Relaxed structures from a DFT study of these cases:
- a 2-atom Au cluster on bare β-Si3N4(0001)
- a single Au adatom on bare β-Si3N4(0001)
- a 3-atom Au cluster on bare β-Si3N4(0001)
- a 4-atom Au cluster on bare β-Si3N4(0001)
- a 5-atom Au cluster on bare β-Si3N4(0001)
- a 6-atom Au cluster on bare β-Si3N4(0001)

They can include metastable forms and reference structures, such as a clean host or a free molecule. Learned potentials proposed many of the starting structures, and made any amorphous part.

A slab (Au3H18N60Si45, net moment 1 μB), relaxed in rev-vdW-DF2 with the first 60 atoms held:
126
Lattice="13.1581 0 0 -6.5791 11.3953 0 0 0 25.8" pbc="T T F"
H 10.907 0.976 2
H 6.859 1.36 2
H 1.971 1.461 2
H 4.328 4.775 2
H 0.28 5.159 2
H 8.55 5.26 2
H -2.251 8.573 2
H 6.859 8.957 2
H 1.971 9.058 2
H 4.547 1.866 2.36
H -0.658 2.726 2.36
H 9.269 3.005 2.36
H -2.032 5.664 2.36
H 5.922 6.525 2.36
H 2.69 6.803 2.36
H 4.547 9.463 2.36
H -0.657 10.323 2.36
H -3.889 10.601 2.36
N 8.772 0 3.197
Si 10.487 0.212 3.197
Si 7.731 1.379 3.197
Si 1.52 2.207 3.197
N -0.204 2.392 3.197
N 4.609 2.426 3.197
N 8.752 2.779 3.197
N 2.193 3.798 3.197
Si 3.908 4.011 3.197
Si 1.152 5.177 3.197
Si 8.099 6.006 3.197
N -1.97 6.225 3.197
N 6.376 6.19 3.197
N 2.173 6.577 3.197
N -4.386 7.597 3.197
Si -2.672 7.809 3.197
Si 7.731 8.975 3.197
Si 1.52 9.804 3.197
N -0.204 9.989 3.197
N 4.609 10.023 3.197
N -4.406 10.375 3.197
N 4.386 0 4.649
N 10.985 1.02 4.649
N 1.97 1.372 4.649
N 6.782 1.406 4.649
Si 5.059 1.591 4.649
Si -1.152 2.42 4.649
Si 9.251 3.586 4.649
N -2.193 3.798 4.649
N 4.406 4.818 4.649
N 0.203 5.205 4.649
N 8.549 5.171 4.649
Si -1.52 5.39 4.649
Si 5.427 6.218 4.649
Si 2.672 7.384 4.649
N 4.386 7.597 4.649
N -2.173 8.617 4.649
N 1.97 8.969 4.649
N 6.782 9.003 4.649
Si 5.059 9.188 4.649
Si -1.152 10.017 4.649
Si -3.908 11.183 4.649
N 8.773 0.002 6.135
Si 10.505 0.195 6.088
Si 7.738 1.395 6.079
Si 1.503 2.207 6.089
N -0.231 2.351 6.123
N 4.652 2.414 6.118
N 8.747 2.808 6.127
N 2.194 3.802 6.131
Si 3.932 3.992 6.122
Si 1.166 5.201 6.09
Si 8.074 6.01 6.103
N -1.921 6.207 6.133
N 6.354 6.182 6.113
N 2.151 6.628 6.125
N -4.374 7.598 6.137
Si -2.645 7.783 6.092
Si 7.746 8.998 6.085
Si 1.489 9.803 6.084
N -0.233 9.955 6.126
N 4.662 10.025 6.126
N -4.423 10.418 6.123
N 10.887 1.05 7.578
N 6.805 1.345 7.556
N 2.039 1.438 7.562
Si 9.274 3.626 7.6
N -2.177 3.793 7.625
N 4.359 4.823 7.58
N 0.253 5.133 7.582
N 8.567 5.213 7.574
Si 5.384 6.222 7.595
N 4.369 7.614 7.591
N -2.229 8.609 7.58
N 6.81 8.909 7.561
N 2.022 9.047 7.564
N -2.194 11.383 7.592
Si 5.036 1.593 7.654
Si -1.131 2.401 7.665
Si -1.476 5.383 7.667
Si 2.654 7.409 7.655
Si 5.082 9.182 7.65
Si -1.17 10.004 7.655
Si -3.915 11.2 7.656
Si 7.885 1.416 8.845
Si 1.404 2.396 8.83
Si 1.409 5.262 8.849
Si -2.709 7.569 8.847
Si -5.205 9.024 8.823
Si 1.341 9.93 8.845
Si 3.891 11.379 8.838
Si 7.997 5.999 9.021
N 6.349 6.268 9.014
N -0.199 2.377 9.067
N 4.611 2.377 9.061
N 8.755 2.809 9.07
Si 4.055 3.933 9.088
N -1.957 6.162 9.093
N 2.159 6.671 9.088
N -0.248 10.032 9.085
N 4.639 9.977 9.084
N -4.38 10.387 9.065
N 8.777 0.004 9.317
N 2.243 3.826 9.318
N 8.774 7.571 9.305
Au 8.352 4.21 10.568
Au 5.358 5.156 10.632
Au 7.451 5.78 12.348

A slab (Au4H18N60Si45), relaxed in r2SCAN+rVV10 with the first 60 atoms held:
127
Lattice="13.1581 0 0 -6.5791 11.3953 0 0 0 25.8" pbc="T T F"
H 10.907 0.976 2
H 6.859 1.36 2
H 1.971 1.461 2
H 4.328 4.775 2
H 0.28 5.159 2
H 8.55 5.26 2
H -2.251 8.573 2
H 6.859 8.957 2
H 1.971 9.058 2
H 4.547 1.866 2.36
H -0.658 2.726 2.36
H 9.269 3.005 2.36
H -2.032 5.664 2.36
H 5.922 6.525 2.36
H 2.69 6.803 2.36
H 4.547 9.463 2.36
H -0.657 10.323 2.36
H -3.889 10.601 2.36
N 8.772 0 3.197
Si 10.487 0.212 3.197
Si 7.731 1.379 3.197
Si 1.52 2.207 3.197
N -0.204 2.392 3.197
N 4.609 2.426 3.197
N 8.752 2.779 3.197
N 2.193 3.798 3.197
Si 3.908 4.011 3.197
Si 1.152 5.177 3.197
Si 8.099 6.006 3.197
N -1.97 6.225 3.197
N 6.376 6.19 3.197
N 2.173 6.577 3.197
N -4.386 7.597 3.197
Si -2.672 7.809 3.197
Si 7.731 8.975 3.197
Si 1.52 9.804 3.197
N -0.204 9.989 3.197
N 4.609 10.023 3.197
N -4.406 10.375 3.197
N 4.386 0 4.649
N 10.985 1.02 4.649
N 1.97 1.372 4.649
N 6.782 1.406 4.649
Si 5.059 1.591 4.649
Si -1.152 2.42 4.649
Si 9.251 3.586 4.649
N -2.193 3.798 4.649
N 4.406 4.818 4.649
N 0.203 5.205 4.649
N 8.549 5.171 4.649
Si -1.52 5.39 4.649
Si 5.427 6.218 4.649
Si 2.672 7.384 4.649
N 4.386 7.597 4.649
N -2.173 8.617 4.649
N 1.97 8.969 4.649
N 6.782 9.003 4.649
Si 5.059 9.188 4.649
Si -1.152 10.017 4.649
Si -3.908 11.183 4.649
Si 10.498 0.182 6.068
Si 7.747 1.398 6.085
Si 1.505 2.211 6.07
N -0.217 2.351 6.106
N 4.635 2.416 6.123
N 8.759 2.798 6.096
N 2.197 3.807 6.122
Si 3.933 3.998 6.103
Si 1.173 5.202 6.063
Si 8.071 5.992 6.11
N -1.926 6.221 6.11
N 6.352 6.174 6.091
N 2.155 6.623 6.122
N 8.771 7.592 6.137
Si -2.663 7.786 6.076
Si 7.74 8.997 6.077
Si 1.478 9.8 6.078
N -0.242 9.96 6.12
N 4.643 10.013 6.107
N -4.412 10.409 6.108
N 2.189 11.383 6.128
N 10.912 1.023 7.527
N 2.048 1.432 7.54
N 6.812 1.37 7.542
N -2.146 3.801 7.541
N 0.24 5.174 7.538
N 6.799 8.954 7.539
N 4.382 0.006 7.615
Si 5.079 1.58 7.616
Si -1.161 2.388 7.62
Si 9.308 3.594 7.575
N 4.372 4.834 7.552
N 8.577 5.178 7.566
Si -1.498 5.385 7.62
Si 5.423 6.25 7.587
Si 2.668 7.426 7.619
N 4.364 7.621 7.588
N -2.242 8.611 7.554
N 1.97 9.02 7.568
Si 5.072 9.203 7.638
Si -1.183 9.999 7.647
Si -3.916 11.185 7.637
Si 10.386 0.01 8.786
Si 1.332 2.336 8.77
Si 1.357 5.196 8.784
Si -2.711 7.562 8.807
Si -5.198 9.004 8.782
Si 1.304 9.982 8.806
Si 7.82 1.517 8.936
N 6.404 6.363 8.921
N -0.247 2.368 9.031
N 8.992 2.685 8.968
Si 3.955 4.017 9.027
Si 7.987 6.001 8.994
N -1.941 6.168 9.044
N 4.57 10.011 9.028
N -4.41 10.383 9.024
N 4.686 2.478 9.063
N 2.204 6.568 9.06
N -0.276 9.973 9.061
N 2.185 3.759 9.208
N 8.72 0.019 9.279
N -4.36 7.576 9.273
Au 6.371 2.921 10.214
Au 3.878 5.897 10.422
Au 8.55 4.378 10.671
Au 6.145 5.281 11.401

A slab (Au4H18N60Si45), relaxed in r2SCAN+rVV10 with the first 60 atoms held:
127
Lattice="13.1581 0 0 -6.5791 11.3953 0 0 0 25.8" pbc="T T F"
H 10.907 0.976 2
H 6.859 1.36 2
H 1.971 1.461 2
H 4.328 4.775 2
H 0.28 5.159 2
H 8.55 5.26 2
H -2.251 8.573 2
H 6.859 8.957 2
H 1.971 9.058 2
H 4.547 1.866 2.36
H -0.658 2.726 2.36
H 9.269 3.005 2.36
H -2.032 5.664 2.36
H 5.922 6.525 2.36
H 2.69 6.803 2.36
H 4.547 9.463 2.36
H -0.657 10.323 2.36
H -3.889 10.601 2.36
N 8.772 0 3.197
Si 10.487 0.212 3.197
Si 7.731 1.379 3.197
Si 1.52 2.207 3.197
N -0.204 2.392 3.197
N 4.609 2.426 3.197
N 8.752 2.779 3.197
N 2.193 3.798 3.197
Si 3.908 4.011 3.197
Si 1.152 5.177 3.197
Si 8.099 6.006 3.197
N -1.97 6.225 3.197
N 6.376 6.19 3.197
N 2.173 6.577 3.197
N -4.386 7.597 3.197
Si -2.672 7.809 3.197
Si 7.731 8.975 3.197
Si 1.52 9.804 3.197
N -0.204 9.989 3.197
N 4.609 10.023 3.197
N -4.406 10.375 3.197
N 4.386 0 4.649
N 10.985 1.02 4.649
N 1.97 1.372 4.649
N 6.782 1.406 4.649
Si 5.059 1.591 4.649
Si -1.152 2.42 4.649
Si 9.251 3.586 4.649
N -2.193 3.798 4.649
N 4.406 4.818 4.649
N 0.203 5.205 4.649
N 8.549 5.171 4.649
Si -1.52 5.39 4.649
Si 5.427 6.218 4.649
Si 2.672 7.384 4.649
N 4.386 7.597 4.649
N -2.173 8.617 4.649
N 1.97 8.969 4.649
N 6.782 9.003 4.649
Si 5.059 9.188 4.649
Si -1.152 10.017 4.649
Si -3.908 11.183 4.649
N 8.777 0.009 6.123
Si 10.506 0.193 6.09
Si 7.756 1.412 6.072
Si 1.491 2.191 6.115
N -0.231 2.372 6.124
N 4.659 2.422 6.112
N 8.743 2.828 6.12
N 2.196 3.786 6.129
Si 3.919 3.987 6.072
Si 1.159 5.188 6.077
Si 8.063 6.013 6.071
N -1.941 6.21 6.104
N 6.342 6.163 6.112
N 2.141 6.617 6.111
N 8.749 7.606 6.129
Si -2.675 7.77 6.061
Si 7.725 9.014 6.122
Si 1.515 9.818 6.065
N -0.201 9.983 6.085
N 4.633 10.011 6.101
N -4.411 10.412 6.108
N 10.907 1.041 7.544
N 0.221 5.1 7.55
N 8.586 5.245 7.539
N 4.365 7.575 7.549
N -2.211 8.623 7.469
Si -1.15 9.982 7.538
N 4.43 0.011 7.552
N 6.832 1.338 7.554
N 1.987 1.39 7.588
Si 5.107 1.604 7.622
Si -1.195 2.434 7.609
Si 9.248 3.638 7.64
N -2.195 3.831 7.617
N 4.336 4.814 7.55
Si 5.401 6.202 7.629
Si 2.645 7.409 7.634
N 1.948 9.032 7.552
N 6.8 9.06 7.616
Si 5.036 9.159 7.606
Si -3.866 11.204 7.572
Si -1.511 5.427 7.653
Si 7.967 1.507 8.806
Si 3.851 3.767 8.789
Si 1.381 5.25 8.774
Si 7.929 6.188 8.784
Si 1.376 9.998 8.822
Si 10.536 0.082 8.937
Si -2.676 7.724 8.879
N 4.333 9.886 8.949
N -0.239 2.328 9.044
N 4.64 2.387 9.038
N 6.338 6.22 9.026
N -1.937 6.288 9.024
N 2.16 6.626 9.037
N -0.257 9.951 9.049
N -4.213 10.277 8.988
Si 1.462 2.18 9.067
N 8.762 2.87 9.056
Si 7.777 9.055 9.066
N 2.187 3.803 9.228
N 8.76 0.054 9.303
N 8.768 7.599 9.252
Au -2.337 9.997 9.924
Au 12.578 0.554 10.117
Au 2.047 0.916 10.892
Au 6.366 9.435 10.874

A slab (Au4H18N60Si45, net moment 2 μB), relaxed in r2SCAN+rVV10 with the first 60 atoms held:
127
Lattice="13.1581 0 0 -6.5791 11.3953 0 0 0 25.8" pbc="T T F"
H 10.907 0.976 2
H 6.859 1.36 2
H 1.971 1.461 2
H 4.328 4.775 2
H 0.28 5.159 2
H 8.55 5.26 2
H -2.251 8.573 2
H 6.859 8.957 2
H 1.971 9.058 2
H 4.547 1.866 2.36
H -0.658 2.726 2.36
H 9.269 3.005 2.36
H -2.032 5.664 2.36
H 5.922 6.525 2.36
H 2.69 6.803 2.36
H 4.547 9.463 2.36
H -0.657 10.323 2.36
H -3.889 10.601 2.36
N 8.772 0 3.197
Si 10.487 0.212 3.197
Si 7.731 1.379 3.197
Si 1.52 2.207 3.197
N -0.204 2.392 3.197
N 4.609 2.426 3.197
N 8.752 2.779 3.197
N 2.193 3.798 3.197
Si 3.908 4.011 3.197
Si 1.152 5.177 3.197
Si 8.099 6.006 3.197
N -1.97 6.225 3.197
N 6.376 6.19 3.197
N 2.173 6.577 3.197
N -4.386 7.597 3.197
Si -2.672 7.809 3.197
Si 7.731 8.975 3.197
Si 1.52 9.804 3.197
N -0.204 9.989 3.197
N 4.609 10.023 3.197
N -4.406 10.375 3.197
N 4.386 0 4.649
N 10.985 1.02 4.649
N 1.97 1.372 4.649
N 6.782 1.406 4.649
Si 5.059 1.591 4.649
Si -1.152 2.42 4.649
Si 9.251 3.586 4.649
N -2.193 3.798 4.649
N 4.406 4.818 4.649
N 0.203 5.205 4.649
N 8.549 5.171 4.649
Si -1.52 5.39 4.649
Si 5.427 6.218 4.649
Si 2.672 7.384 4.649
N 4.386 7.597 4.649
N -2.173 8.617 4.649
N 1.97 8.969 4.649
N 6.782 9.003 4.649
Si 5.059 9.188 4.649
Si -1.152 10.017 4.649
Si -3.908 11.183 4.649
N 8.758 0.007 6.126
Si 10.49 0.2 6.071
Si 7.724 1.414 6.121
Si 1.499 2.21 6.074
N -0.225 2.363 6.108
N 4.631 2.411 6.103
N 8.746 2.809 6.116
N 2.195 3.803 6.128
Si 3.927 3.995 6.102
Si 1.168 5.2 6.073
Si 8.074 5.998 6.1
N -1.93 6.209 6.114
N 6.357 6.186 6.098
N 2.158 6.616 6.108
N -4.382 7.593 6.123
Si -2.661 7.771 6.067
Si 7.748 8.996 6.071
Si 1.495 9.817 6.058
N -0.231 9.951 6.118
N 4.65 10.03 6.105
N -4.418 10.414 6.112
N 10.897 1.056 7.535
N 2.037 1.438 7.543
N 4.368 4.848 7.545
N 0.24 5.149 7.546
N -2.248 8.599 7.545
N 6.811 8.928 7.536
N 2.008 9.027 7.517
N 6.786 1.384 7.589
Si 5.045 1.569 7.595
Si -1.15 2.409 7.634
Si 9.267 3.599 7.606
N -2.182 3.798 7.597
N 8.56 5.202 7.56
Si -1.49 5.376 7.637
Si 5.396 6.263 7.568
Si 2.667 7.409 7.618
N 4.368 7.633 7.561
Si 5.083 9.203 7.627
Si -1.187 9.967 7.603
Si -3.923 11.197 7.642
N -2.19 11.361 7.609
Si 1.378 2.409 8.779
Si 1.371 5.29 8.803
Si -2.72 7.548 8.795
Si -5.194 9.017 8.78
Si 1.411 9.952 8.774
Si 3.854 11.394 8.77
N 4.438 2.39 8.949
N -0.208 2.383 9.022
N 8.776 2.758 9.028
Si 3.952 3.977 8.999
Si 8.007 5.991 9.012
N -1.924 6.182 9.049
N 6.366 6.362 8.966
N 2.177 6.658 9.038
N -0.208 9.834 9.03
N 4.631 10.015 9.026
N -4.395 10.385 9.034
Si 7.668 1.465 9.11
N 8.775 0.006 9.225
N 2.189 3.853 9.269
N -4.373 7.578 9.263
Au 6.091 0.065 10.392
Au 8.276 4.248 10.522
Au 5.396 5.125 10.46
Au 6.045 2.575 10.693

A slab (Au4H18N60Si45, net moment 2 μB), relaxed in r2SCAN+rVV10 with the first 60 atoms held:
127
Lattice="13.1581 0 0 -6.5791 11.3953 0 0 0 25.8" pbc="T T F"
H 10.907 0.976 2
H 6.859 1.36 2
H 1.971 1.461 2
H 4.328 4.775 2
H 0.28 5.159 2
H 8.55 5.26 2
H -2.251 8.573 2
H 6.859 8.957 2
H 1.971 9.058 2
H 4.547 1.866 2.36
H -0.658 2.726 2.36
H 9.269 3.005 2.36
H -2.032 5.664 2.36
H 5.922 6.525 2.36
H 2.69 6.803 2.36
H 4.547 9.463 2.36
H -0.657 10.323 2.36
H -3.889 10.601 2.36
N 8.772 0 3.197
Si 10.487 0.212 3.197
Si 7.731 1.379 3.197
Si 1.52 2.207 3.197
N -0.204 2.392 3.197
N 4.609 2.426 3.197
N 8.752 2.779 3.197
N 2.193 3.798 3.197
Si 3.908 4.011 3.197
Si 1.152 5.177 3.197
Si 8.099 6.006 3.197
N -1.97 6.225 3.197
N 6.376 6.19 3.197
N 2.173 6.577 3.197
N -4.386 7.597 3.197
Si -2.672 7.809 3.197
Si 7.731 8.975 3.197
Si 1.52 9.804 3.197
N -0.204 9.989 3.197
N 4.609 10.023 3.197
N -4.406 10.375 3.197
N 4.386 0 4.649
N 10.985 1.02 4.649
N 1.97 1.372 4.649
N 6.782 1.406 4.649
Si 5.059 1.591 4.649
Si -1.152 2.42 4.649
Si 9.251 3.586 4.649
N -2.193 3.798 4.649
N 4.406 4.818 4.649
N 0.203 5.205 4.649
N 8.549 5.171 4.649
Si -1.52 5.39 4.649
Si 5.427 6.218 4.649
Si 2.672 7.384 4.649
N 4.386 7.597 4.649
N -2.173 8.617 4.649
N 1.97 8.969 4.649
N 6.782 9.003 4.649
Si 5.059 9.188 4.649
Si -1.152 10.017 4.649
Si -3.908 11.183 4.649
N 8.768 0.005 6.122
Si 10.497 0.191 6.09
Si 7.747 1.409 6.074
Si 1.497 2.203 6.097
N -0.225 2.383 6.106
N 4.658 2.415 6.116
N 8.737 2.826 6.116
N 2.198 3.794 6.122
Si 3.924 3.98 6.074
Si 1.164 5.194 6.073
Si 8.062 6.007 6.074
N -1.922 6.228 6.109
N 6.34 6.152 6.117
N 2.149 6.617 6.111
N 8.768 7.592 6.12
Si -2.663 7.791 6.073
Si 7.741 8.996 6.097
Si 1.497 9.805 6.073
N -0.226 9.947 6.111
N 4.629 10.01 6.106
N -4.404 10.399 6.106
N 10.939 1.028 7.54
N 0.224 5.099 7.542
N -2.275 8.65 7.546
N 2.05 9.04 7.545
N 6.803 8.964 7.545
N 4.413 0.005 7.581
N 6.831 1.346 7.555
N 1.984 1.401 7.553
Si 5.099 1.585 7.639
Si -1.2 2.446 7.565
Si 9.234 3.628 7.636
N 10.945 3.825 7.577
N 4.32 4.81 7.553
N 8.577 5.243 7.552
Si -1.504 5.402 7.633
Si 5.399 6.185 7.64
Si 2.658 7.395 7.635
N 4.376 7.575 7.587
Si 5.072 9.144 7.575
Si -1.154 9.999 7.636
Si -3.87 11.203 7.577
Si 7.981 1.466 8.798
Si 3.848 3.754 8.796
Si 1.381 5.213 8.777
Si 7.898 6.175 8.8
Si -2.767 7.587 8.777
Si 1.378 9.992 8.777
Si 10.569 0.161 8.992
Si 1.429 2.157 9.017
N -0.245 2.432 8.99
N 4.636 2.381 9.046
N 8.782 2.831 9.048
N -1.958 6.224 9.024
N 6.315 6.172 9.049
N 2.17 6.586 9.025
Si 7.708 9.061 9.033
N -0.206 9.995 9.024
N 4.599 9.989 8.99
N -4.333 10.346 8.992
N 8.815 0.02 9.26
N 2.181 3.759 9.26
N 8.737 7.609 9.262
Au 1.628 0.359 10.493
Au 12.023 1.306 10.477
Au 6.087 9.738 10.567
Au 4.534 11.176 12.278

A slab (Au4H18N60Si45, net moment 2 μB), relaxed in r2SCAN+rVV10 with the first 60 atoms held:
127
Lattice="13.1581 0 0 -6.5791 11.3953 0 0 0 25.8" pbc="T T F"
H 10.907 0.976 2
H 6.859 1.36 2
H 1.971 1.461 2
H 4.328 4.775 2
H 0.28 5.159 2
H 8.55 5.26 2
H -2.251 8.573 2
H 6.859 8.957 2
H 1.971 9.058 2
H 4.547 1.866 2.36
H -0.658 2.726 2.36
H 9.269 3.005 2.36
H -2.032 5.664 2.36
H 5.922 6.525 2.36
H 2.69 6.803 2.36
H 4.547 9.463 2.36
H -0.657 10.323 2.36
H -3.889 10.601 2.36
N 8.772 0 3.197
Si 10.487 0.212 3.197
Si 7.731 1.379 3.197
Si 1.52 2.207 3.197
N -0.204 2.392 3.197
N 4.609 2.426 3.197
N 8.752 2.779 3.197
N 2.193 3.798 3.197
Si 3.908 4.011 3.197
Si 1.152 5.177 3.197
Si 8.099 6.006 3.197
N -1.97 6.225 3.197
N 6.376 6.19 3.197
N 2.173 6.577 3.197
N -4.386 7.597 3.197
Si -2.672 7.809 3.197
Si 7.731 8.975 3.197
Si 1.52 9.804 3.197
N -0.204 9.989 3.197
N 4.609 10.023 3.197
N -4.406 10.375 3.197
N 4.386 0 4.649
N 10.985 1.02 4.649
N 1.97 1.372 4.649
N 6.782 1.406 4.649
Si 5.059 1.591 4.649
Si -1.152 2.42 4.649
Si 9.251 3.586 4.649
N -2.193 3.798 4.649
N 4.406 4.818 4.649
N 0.203 5.205 4.649
N 8.549 5.171 4.649
Si -1.52 5.39 4.649
Si 5.427 6.218 4.649
Si 2.672 7.384 4.649
N 4.386 7.597 4.649
N -2.173 8.617 4.649
N 1.97 8.969 4.649
N 6.782 9.003 4.649
Si 5.059 9.188 4.649
Si -1.152 10.017 4.649
Si -3.908 11.183 4.649
Si 10.496 0.194 6.074
Si 7.742 1.399 6.094
Si 1.499 2.208 6.074
N -0.226 2.35 6.11
N 4.627 2.411 6.105
N 8.756 2.802 6.105
N 2.191 3.804 6.122
Si 3.92 3.991 6.094
Si 1.17 5.207 6.074
Si 8.075 6.005 6.094
N -1.92 6.214 6.117
N 6.353 6.182 6.105
N 2.158 6.626 6.117
N -4.381 7.596 6.122
Si -2.654 7.779 6.074
Si 7.742 8.993 6.074
Si 1.484 9.805 6.074
N -0.238 9.951 6.117
N 4.657 10.025 6.11
N -4.432 10.416 6.11
N 2.189 11.391 6.123
N 10.885 1.055 7.545
N 2.05 1.442 7.545
N 6.799 1.374 7.544
N 4.369 4.82 7.544
N 8.569 5.202 7.544
N 6.802 8.899 7.545
Si 5.062 1.542 7.57
Si -1.15 2.402 7.635
Si 9.292 3.613 7.571
N -2.163 3.803 7.581
N 0.254 5.142 7.555
Si -1.476 5.384 7.64
Si 5.383 6.24 7.571
Si 2.655 7.425 7.64
N 4.367 7.62 7.582
N -2.253 8.604 7.555
N 1.998 9.044 7.555
Si 5.073 9.198 7.635
Si -1.179 9.981 7.639
Si -3.924 11.19 7.635
N -2.204 11.367 7.581
Si 1.379 2.396 8.778
Si 1.403 5.261 8.8
Si -2.724 7.549 8.8
Si -5.194 9.003 8.778
Si 1.32 9.98 8.8
Si 3.814 11.393 8.778
Si 7.718 1.479 9.014
N -0.206 2.392 9.024
N 4.573 2.375 8.987
N 8.814 2.773 8.988
Si 3.999 3.971 9.014
Si 8.019 5.945 9.014
N -1.934 6.178 9.049
N 6.35 6.246 8.989
N 2.197 6.631 9.049
N -0.263 9.982 9.049
N 4.609 10.022 9.024
N -4.405 10.377 9.024
N 8.735 0.027 9.264
N 2.234 3.817 9.264
N 8.767 7.551 9.263
Au 6.038 2.233 10.516
Au 8.215 4.118 10.518
Au 5.488 5.048 10.518
Au 6.589 3.793 12.656

A slab (Au4H18N60Si45), relaxed in PBEsol with the first 60 atoms held:
127
Lattice="13.1581 0 0 -6.5791 11.3953 0 0 0 25.8" pbc="T T F"
H 10.907 0.976 2
H 6.859 1.36 2
H 1.971 1.461 2
H 4.328 4.775 2
H 0.28 5.159 2
H 8.55 5.26 2
H -2.251 8.573 2
H 6.859 8.957 2
H 1.971 9.058 2
H 4.547 1.866 2.36
H -0.658 2.726 2.36
H 9.269 3.005 2.36
H -2.032 5.664 2.36
H 5.922 6.525 2.36
H 2.69 6.803 2.36
H 4.547 9.463 2.36
H -0.657 10.323 2.36
H -3.889 10.601 2.36
N 8.772 0 3.197
Si 10.487 0.212 3.197
Si 7.731 1.379 3.197
Si 1.52 2.207 3.197
N -0.204 2.392 3.197
N 4.609 2.426 3.197
N 8.752 2.779 3.197
N 2.193 3.798 3.197
Si 3.908 4.011 3.197
Si 1.152 5.177 3.197
Si 8.099 6.006 3.197
N -1.97 6.225 3.197
N 6.376 6.19 3.197
N 2.173 6.577 3.197
N -4.386 7.597 3.197
Si -2.672 7.809 3.197
Si 7.731 8.975 3.197
Si 1.52 9.804 3.197
N -0.204 9.989 3.197
N 4.609 10.023 3.197
N -4.406 10.375 3.197
N 4.386 0 4.649
N 10.985 1.02 4.649
N 1.97 1.372 4.649
N 6.782 1.406 4.649
Si 5.059 1.591 4.649
Si -1.152 2.42 4.649
Si 9.251 3.586 4.649
N -2.193 3.798 4.649
N 4.406 4.818 4.649
N 0.203 5.205 4.649
N 8.549 5.171 4.649
Si -1.52 5.39 4.649
Si 5.427 6.218 4.649
Si 2.672 7.384 4.649
N 4.386 7.597 4.649
N -2.173 8.617 4.649
N 1.97 8.969 4.649
N 6.782 9.003 4.649
Si 5.059 9.188 4.649
Si -1.152 10.017 4.649
Si -3.908 11.183 4.649
N 8.779 0.01 6.135
Si 10.507 0.198 6.1
Si 7.753 1.41 6.08
Si 1.495 2.186 6.124
N -0.23 2.37 6.129
N 4.661 2.425 6.117
N 8.74 2.829 6.126
N 2.197 3.785 6.143
Si 3.92 3.992 6.081
Si 1.155 5.185 6.085
Si 8.066 6.012 6.078
N -1.944 6.21 6.109
N 6.342 6.163 6.119
N 2.14 6.615 6.117
N 8.746 7.608 6.142
Si -2.678 7.772 6.066
Si 7.718 9.014 6.133
Si 1.52 9.816 6.072
N -0.197 9.984 6.088
N 4.634 10.012 6.109
N -4.412 10.412 6.114
N 8.592 5.244 7.548
N -2.206 8.626 7.473
Si -1.139 9.983 7.547
N 4.436 0.012 7.554
N 10.904 1.05 7.557
N 6.828 1.334 7.565
N 1.991 1.385 7.601
Si 5.101 1.611 7.632
Si -1.188 2.439 7.62
N -2.197 3.833 7.626
N 4.338 4.82 7.563
N 0.212 5.092 7.558
Si 5.409 6.209 7.64
Si 2.642 7.399 7.644
N 4.364 7.576 7.556
N 1.945 9.025 7.562
N 6.797 9.071 7.635
Si 5.027 9.167 7.622
Si -3.861 11.195 7.584
Si 9.246 3.631 7.65
Si -1.522 5.434 7.664
Si 7.969 1.51 8.82
Si 3.842 3.764 8.8
Si 1.38 5.243 8.785
Si 7.938 6.197 8.796
Si 1.392 10 8.844
Si -2.671 7.736 8.896
Si 10.54 0.095 8.964
N -1.941 6.287 9.049
N 4.304 9.878 8.975
N -4.187 10.268 9.017
Si 1.465 2.168 9.089
N -0.243 2.33 9.069
N 4.633 2.378 9.064
N 8.764 2.879 9.085
N 6.34 6.24 9.05
N 2.167 6.622 9.062
Si 7.775 9.056 9.091
N -0.254 9.946 9.076
N 8.762 0.063 9.342
N 2.181 3.796 9.265
N -4.383 7.605 9.29
Au -2.298 10.004 9.907
Au 12.577 0.571 10.134
Au 2.03 0.843 10.877
Au 6.346 9.471 10.88
